Relaxed crystal structures

LiSrYMg3N4 (C2/m), relaxed in r2SCAN:
{"group": "C2/m", "cell": {"a": 12.349, "b": 7.075, "c": 6.035, "beta": 89.91}, "sites": [["Sr", "2a", 0, 0, 0], ["Sr", "2b", 0, 0.5, 0], ["Y", "4e", 0.25, 0.25, 0], ["Li", "4i", 0.666, 0, 0.6547], ["Mg", "4i", 0.1725, 0, 0.62], ["Mg", "8j", 0.414, 0.2395, 0.6268], ["N", "4i", 0.1713, 0, 0.2515], ["N", "4i", 0.6729, 0, 0.2332], ["N", "8j", 0.4118, 0.2524, 0.2752]]}

LiSrLaMg3N4 (C2/m), relaxed in r2SCAN:
{"group": "C2/m", "cell": {"a": 12.536, "b": 7.271, "c": 6.148, "beta": 90.31}, "sites": [["Sr", "2a", 0, 0, 0], ["Sr", "2b", 0, 0.5, 0], ["La", "4e", 0.25, 0.25, 0], ["Li", "4i", 0.6648, 0, 0.6395], ["Mg", "4i", 0.1702, 0, 0.6163], ["Mg", "8j", 0.416, 0.2411, 0.6232], ["N", "4i", 0.1673, 0, 0.2634], ["N", "4i", 0.6693, 0, 0.2521], ["N", "8j", 0.4144, 0.254, 0.276]]}

Li4Sr3Si2N6 (C2/m), relaxed in PBE0:
{"group": "C2/m", "cell": {"a": 6.259, "b": 10.239, "c": 5.915, "beta": 87.01}, "sites": [["Sr", "2a", 0, 0, 0], ["Sr", "4g", 0, 0.3222, 0], ["Li", "8j", 0.3305, 0.3266, 0.6045], ["Si", "4i", 0.333, 0, 0.6219], ["N", "4i", 0.3794, 0, 0.3194], ["N", "8j", 0.2054, 0.1433, 0.7235]]}

Li4Sr3Si2N6 (C2/m), relaxed in PBE0:
{"group": "C2/m", "cell": {"a": 6.097, "b": 9.641, "c": 6.18, "beta": 90.2}, "sites": [["Sr", "2a", 0, 0, 0], ["Sr", "4h", 0, 0.1919, 0.5], ["Li", "8j", 0.362, 0.1763, 0.1204], ["Si", "4i", 0.39, 0, 0.6721], ["N", "4i", 0.3184, 0, 0.3792], ["N", "8j", 0.3003, 0.1499, 0.7955]]}

Li2SrCaGa2N4 (P-1), relaxed in PBE0:
{"group": "P-1", "cell": {"a": 5.892, "b": 7.049, "c": 5.955, "alpha": 89.81, "beta": 89.97, "gamma": 89.4}, "sites": [["Sr", "2i", 0.0255, 0.8723, 0.7405], ["Ca", "2i", 0.9735, 0.3741, 0.7558], ["Li", "2i", 0.6276, 0.4034, 0.094], ["Li", "2i", 0.3778, 0.8979, 0.405], ["Ga", "2i", 0.6186, 0.8543, 0.0738], ["Ga", "2i", 0.3802, 0.3618, 0.4248], ["N", "2i", 0.2871, 0.8935, 0.0742], ["N", "2i", 0.7187, 0.3931, 0.433], ["N", "2i", 0.2691, 0.3663, 0.1003], ["N", "2i", 0.7296, 0.8523, 0.3955]]}

LiSr2Mg2AlN4 (P21/c), relaxed in r2SCAN:
{"group": "P2_1/c", "cell": {"a": 12.363, "b": 7.204, "c": 6.1, "beta": 90.19}, "sites": [["Sr", "4e", 0.2706, 0.8712, 0.7404], ["Sr", "4e", 0.2487, 0.3758, 0.7508], ["Li", "4e", 0.5573, 0.4204, 0.106], ["Al", "4e", 0.5516, 0.8565, 0.0663], ["N", "4e", 0.3995, 0.9077, 0.0678], ["N", "4e", 0.4001, 0.3487, 0.1152], ["Mg", "4e", 0.0691, 0.8716, 0.0753], ["Mg", "4e", 0.0668, 0.3792, 0.0892], ["N", "4e", 0.1122, 0.1267, 0.9214], ["N", "4e", 0.1147, 0.6242, 0.9152]]}

LiSr2Mg2AlN4 (P21/c), relaxed in r2SCAN:
{"group": "P2_1/c", "cell": {"a": 24.644, "b": 7.225, "c": 6.111, "beta": 89.89}, "sites": [["Sr", "4e", 0.0117, 0.866, 0.7434], ["Sr", "4e", 0.2347, 0.1281, 0.265], ["Sr", "4e", 0.2459, 0.6252, 0.2557], ["Sr", "4e", 0.5005, 0.8752, 0.7492], ["Li", "4e", 0.1491, 0.4222, 0.1205], ["Li", "4e", 0.0926, 0.5514, 0.8905], ["Al", "4e", 0.1451, 0.8545, 0.0704], ["Al", "4e", 0.0941, 0.1454, 0.9459], ["Mg", "4e", 0.4044, 0.8743, 0.0809], ["Mg", "4e", 0.3356, 0.1283, 0.9258], ["Mg", "4e", 0.4044, 0.3749, 0.0878], ["Mg", "4e", 0.3371, 0.6203, 0.917], ["N", "4e", 0.0695, 0.9147, 0.0787], ["N", "4e", 0.1706, 0.0907, 0.9387], ["N", "4e", 0.0704, 0.3475, 0.1262], ["N", "4e", 0.1693, 0.6503, 0.8904], ["N", "4e", 0.4274, 0.1258, 0.9208], ["N", "4e", 0.3142, 0.8739, 0.0837], ["N", "4e", 0.4273, 0.6236, 0.9183], ["N", "4e", 0.3129, 0.3751, 0.0884]]}

LiSr2Mg2AlN4 (P1), relaxed in r2SCAN:
{"group": "P1", "cell": {"a": 6.301, "b": 10.145, "c": 6.343, "alpha": 90.07, "beta": 91.63, "gamma": 89.82}, "sites": [["Sr", "1a", 0, 0, 0], ["Sr", "1a", 0.4582, 0.4823, -0.0138], ["Sr", "1a", -0.0268, 0.1557, 0.4833], ["Sr", "1a", -0.0223, 0.816, 0.4797], ["Sr", "1a", 0.465, 0.6756, 0.4728], ["Sr", "1a", 0.4697, 0.2882, 0.4887], ["Al", "1a", 0.3591, -0.013, 0.6474], ["Al", "1a", 0.5793, -0.0174, 0.3143], ["Al", "1a", 0.8452, 0.486, 0.6556], ["Mg", "1a", 0.0947, 0.4812, 0.335], ["Li", "1a", 0.3465, 0.1575, 0.11], ["Li", "1a", 0.3213, 0.8175, 0.1217], ["Li", "1a", 0.6084, 0.153, 0.8651], ["Mg", "1a", 0.6102, 0.821, 0.8605], ["Mg", "1a", 0.8273, 0.6491, 0.1322], ["Mg", "1a", 0.8203, 0.3143, 0.1288], ["Mg", "1a", 0.1146, 0.6614, 0.8566], ["Mg", "1a", 0.1105, 0.3115, 0.856], ["N", "1a", 0.2739, -0.0192, 0.3481], ["N", "1a", 0.6667, -0.0252, 0.6249], ["N", "1a", 0.7454, 0.4853, 0.348], ["N", "1a", 0.1636, 0.4865, 0.6676], ["N", "1a", 0.266, 0.1415, 0.776], ["N", "1a", 0.2746, 0.8305, 0.7839], ["N", "1a", 0.6754, 0.1394, 0.1951], ["N", "1a", 0.6755, 0.8273, 0.184], ["N", "1a", 0.7687, 0.6435, 0.7963], ["N", "1a", 0.7691, 0.3305, 0.7976], ["N", "1a", 0.1619, 0.6517, 0.1818], ["N", "1a", 0.158, 0.3104, 0.1822]]}

SrMg2N2 (C2/m), relaxed in r2SCAN:
{"group": "C2/m", "cell": {"a": 6.415, "b": 10.559, "c": 6.399, "beta": 92.09}, "sites": [["Sr", "2a", 0, 0, 0], ["Sr", "4h", 0, 0.1714, 0.5], ["Mg", "8j", 0.3553, 0.1667, 0.1374], ["Mg", "4i", 0.3803, 0, 0.659], ["N", "4i", 0.2717, 0, 0.3237], ["N", "8j", 0.3093, 0.1685, 0.8026]]}
